Relaxed surfaces of Al2Si2O7 (P21/c)

Miller indices refer to the conventional cell with roughly a = 4.7 Å, b = 9.2 Å, c = 5.5 Å, beta = 102.5°. A slab's termination, or an adsorbate's site, needn't be the most stable one. Unless it was free, the lattice is the bulk crystal's, which may come from another functional.

A (100) slab (12 Al, 42 O and 12 Si atoms), relaxed in r2SCAN:
66
Lattice="5.35 0 0 0 9.2932 0 0 0 26.9229" pbc="T T F"
O 0.442 2.117 6.782
O 3.117 2.53 6.782
O 2.19 0.115 7.234
O 4.865 4.532 7.234
Si 1.873 1.672 7.386
Si 4.548 2.975 7.386
Al 4.667 5.641 8.538
O 1.13 6.606 8.53
O 3.805 7.334 8.53
Al 1.992 8.299 8.538
O 1.829 2.121 9.023
O 4.504 2.526 9.023
O 3.21 4.93 9.284
O 0.535 9.009 9.284
Si 1.839 5.613 9.634
Si 4.514 8.327 9.634
O 3.229 0.021 9.877
O 0.554 4.626 9.877
Al 3.249 1.828 10.149
Al 0.574 2.819 10.149
O 2.115 6.572 10.962
O 4.79 7.368 10.962
O 4.741 1.842 11.353
O 2.066 2.805 11.353
O 3.769 4.674 12.096
Al 3.725 6.405 12.053
Al 1.05 7.535 12.053
O 1.094 9.265 12.096
Si 5.296 0.924 12.638
Si 2.621 3.722 12.638
O 5.286 6.636 13.171
O 2.611 7.304 13.171
O 4.229 0 13.461
O 1.554 4.647 13.461
O 0.498 1.989 13.752
O 3.173 2.657 13.752
Si 0.488 5.571 14.285
Si 3.163 8.369 14.285
O 2.015 0.028 14.827
O 4.69 4.619 14.827
Al 2.059 1.758 14.87
Al 4.734 2.889 14.87
O 1.042 6.489 15.57
O 3.717 7.451 15.57
O 3.668 1.925 15.961
O 0.993 2.722 15.961
Al 2.535 6.474 16.774
Al 5.21 7.465 16.774
O 2.554 4.667 17.046
O 5.229 9.272 17.046
Si 3.945 0.966 17.289
Si 1.27 3.681 17.289
O 2.574 0.284 17.639
O 5.249 4.363 17.639
O 3.955 6.768 17.9
O 1.28 7.172 17.9
Al 1.116 0.994 18.385
O 4.654 1.959 18.393
O 1.979 2.687 18.393
Al 3.791 3.652 18.385
Si 3.911 6.318 19.537
Si 1.236 7.622 19.537
O 3.594 4.761 19.689
O 0.919 9.179 19.689
O 5.342 6.764 20.141
O 2.667 7.176 20.141

A (001) slab (16 Al, 56 O and 16 Si atoms), relaxed in r2SCAN:
88
Lattice="9.2932 0 0 0 9.4737 0 0 0 24.3163" pbc="T T F"
O 6.133 8.853 6.273
O 6.717 1.747 7.066
O 6.868 6.238 7.095
Al 7.35 7.91 7.119
O 9.072 7.948 7.39
Si 5.859 0.448 7.456
O 9.24 3.127 7.591
O 1.845 0.175 7.763
O 2.017 4.905 7.883
Al 7.611 2.803 8.002
O 4.46 0.956 8.072
Si 6.172 5.683 8.391
Si 0.839 8.588 8.399
Si 0.989 3.876 8.54
O 4.625 6.003 8.562
O 6.654 8.895 8.624
Al 2.872 1.209 8.665
O 6.625 4.14 8.727
Al 2.902 6.08 8.782
O 1.907 2.704 9.35
O 1.79 7.452 9.256
O 9.285 9.4 9.541
O 0.017 4.676 9.615
O 7.435 2.025 9.685
O 7.087 6.488 9.68
Al 6.441 8.167 10.277
O 2.815 0.737 10.429
Si 8.415 0.913 10.445
O 4.676 3.495 10.373
O 4.71 8.228 10.39
Al 6.408 3.31 10.48
O 2.726 5.518 10.506
Si 8.332 5.61 10.486
Al 1.797 2.076 11.203
Si 3.737 4.444 11.244
O 9.231 6.681 11.234
O 0.087 1.812 11.323
O 7.343 4.613 11.328
Al 1.684 6.845 11.276
Si 3.731 9.121 11.258
O 7.403 9.377 11.267
O 2.684 8.142 12.044
O 2.736 3.43 12.064
O 4.675 5.389 12.128
O 4.618 0.614 12.188
O 6.557 2.573 12.252
O 6.609 7.334 12.273
O 1.95 1.39 12.988
O 9.206 4.19 12.993
O 1.891 6.1 13.049
Al 7.61 8.632 13.041
Si 5.556 1.558 13.072
Al 7.496 3.927 13.113
Si 5.562 6.356 13.058
O 0.062 8.795 13.082
Si 0.961 0.392 13.83
O 6.567 0.484 13.81
Al 2.885 2.693 13.837
O 4.617 2.507 13.943
Si 0.878 5.09 13.871
O 6.478 5.265 13.887
O 4.583 7.248 13.926
Al 2.852 7.309 14.039
O 1.859 3.978 14.632
O 2.206 8.988 14.636
O 9.276 1.326 14.701
O 0.008 6.076 14.775
O 7.386 3.299 14.966
O 7.504 8.024 15.06
Al 6.391 9.397 15.535
O 2.668 1.862 15.589
Al 6.422 4.794 15.651
O 2.639 6.582 15.692
O 4.668 0 15.754
Si 8.304 2.127 15.777
Si 3.121 0.319 15.925
Si 8.454 6.888 15.917
O 4.833 5.047 16.244
Al 1.682 3.199 16.314
O 7.276 1.098 16.433
O 7.448 5.828 16.554
O 0.053 2.876 16.725
Si 3.434 5.555 16.86
O 0.221 7.528 16.926
O 2.576 4.256 17.25
Al 1.943 7.567 17.197
O 2.426 9.238 17.221
O 3.16 6.624 18.043
